Relaxed structures: P4/mmm TiAl(101) on P3121 GaPO4(0001)

3 cells of TiAl(101) on 2 of GaPO4(0001), with [10-1] along [1-210]; the film is strained by −0.4% and −1.9% in the plane and +0.5% along its normal. The learned potential PET-MAD placed the film on the substrate, for up to three pairs of terminations. DFT then relaxed up to 6 Å on each side of the interface, with the rest of the substrate held and the rest of the film rigid, and the same atoms of each slab alone.

The interface (15 Al, 12 Ga, 48 O, 12 P and 15 Ti atoms), relaxed in r2SCAN+rVV10:
102
Lattice="2.4212 4.1936 0 -7.2635 4.1936 0 0 0 46.08" pbc="T T F"
O -1.464 2.099 6.906
O -3.895 6.525 7.159
O 0.728 1.826 8.188
P -0.837 1.949 8.205
Ga -5.223 7.281 8.174
O -1.665 5.71 8.274
P -3.115 5.874 8.365
O -3.901 4.631 8.831
O 1.206 4.619 8.846
O -1.217 2.87 9.391
O -3.678 7.025 9.467
Ga -0.253 4.249 10.085
Ga -5.021 4.179 10.175
O -6.046 5.518 10.858
O -1.23 5.543 10.859
O 0.737 3.635 11.563
O -4.097 3.656 11.657
P -3.514 2.301 12.046
P 1.329 2.301 12.046
O -2.047 2.497 12.438
O -4.468 6.691 12.438
O 0.598 1.702 13.252
O -1.823 5.895 13.252
Ga -1.096 1.898 13.884
Ga -3.517 6.092 13.884
O -4.194 4.527 14.517
O 0.649 4.527 14.517
O -1.139 3.021 15.331
O -3.56 7.215 15.331
P -5.078 4.194 15.723
P -0.236 4.194 15.723
O -5.982 5.366 16.116
O -1.139 5.366 16.116
O -4.194 3.86 16.929
O 0.649 3.86 16.929
Ga -3.517 2.295 17.562
Ga 1.325 2.295 17.562
O -1.823 2.492 18.195
O -4.244 6.685 18.195
O 0.374 1.696 19.008
O -2.047 5.89 19.008
P -1.093 1.893 19.4
P -3.514 6.086 19.4
O -4.077 4.718 19.793
O 0.765 4.718 19.793
O -1.246 2.825 20.606
O -3.667 7.018 20.606
Ga -5.071 4.194 21.239
Ga -0.229 4.194 21.239
O -6.089 5.562 21.872
O -1.246 5.562 21.872
O -4.077 3.67 22.685
O 0.765 3.67 22.685
P -3.552 2.284 23.096
P 1.329 2.301 23.08
O -4.477 6.751 23.471
O -2.088 2.412 23.563
O 0.585 1.695 24.275
O -1.906 5.873 24.268
Ga -1.098 1.696 24.92
Ga -3.556 6.19 24.951
O -4.461 4.68 25.378
O 1.049 4.258 25.752
O -1.117 3.01 26.274
O -3.446 7.187 26.469
P -5.06 4.276 26.733
P -0.087 4.073 26.787
O -0.819 5.413 26.867
O -5.924 5.329 27.408
O -3.836 4.017 27.648
Ga -2.512 2.594 27.966
O 0.414 3.572 28.17
Ti -6.079 5.691 29.386
Ti -3.682 4.342 29.748
Al 1.185 4.427 29.768
Al -3.68 7.136 29.913
Ti -1.185 2.927 30.024
Al -1.328 5.743 30.073
Al -5.354 4.307 32.09
Ti -5.359 7.096 32.102
Al -0.438 1.51 32.178
Al -2.916 2.961 32.191
Ti -0.412 4.395 32.167
Ti -2.943 5.732 32.247
Ti -2.115 1.513 34.485
Ti -4.536 2.911 34.485
Al 0.306 2.911 34.485
Ti -6.957 4.309 34.485
Al -2.115 4.309 34.485
Al -4.536 5.707 34.485
Ti -1.322 2.884 36.781
Ti -3.743 4.282 36.781
Al 1.098 4.282 36.808
Ti -6.164 5.679 36.781
Al -1.323 5.68 36.808
Al -3.744 7.077 36.808
Ti -0.53 4.255 39.071
Ti -2.951 5.652 39.071
Ti -5.372 7.05 39.071
Al -0.536 1.447 39.207
Al -2.957 2.845 39.207
Al -5.378 4.243 39.207

The strained slab of P4/mmm TiAl(101) alone (15 Al and 15 Ti atoms), relaxed in r2SCAN+rVV10:
30
Lattice="2.4212 4.1936 0 -7.2635 4.1936 0 0 0 23.04" pbc="T T F"
Al 1.213 4.349 6.812
Al -1.208 5.747 6.812
Al -3.629 7.145 6.812
Ti -1.217 2.937 6.948
Ti -3.638 4.335 6.948
Ti -6.058 5.732 6.948
Al -0.428 1.507 9.198
Al -2.849 2.905 9.198
Al -5.27 4.303 9.198
Ti -0.424 4.31 9.206
Ti -2.845 5.707 9.207
Ti -5.266 7.106 9.206
Ti -2.056 1.483 11.518
Ti -4.478 2.881 11.518
Al 0.365 2.881 11.518
Ti -6.899 4.279 11.518
Al -2.056 4.279 11.518
Al -4.478 5.677 11.518
Ti -1.263 2.853 13.814
Ti -3.684 4.251 13.814
Al 1.157 4.251 13.841
Ti -6.105 5.649 13.814
Al -1.264 5.649 13.841
Al -3.686 7.047 13.841
Ti -0.471 4.224 16.104
Ti -2.893 5.622 16.104
Ti -5.314 7.02 16.104
Al -0.477 1.417 16.24
Al -2.898 2.815 16.24
Al -5.32 4.213 16.24
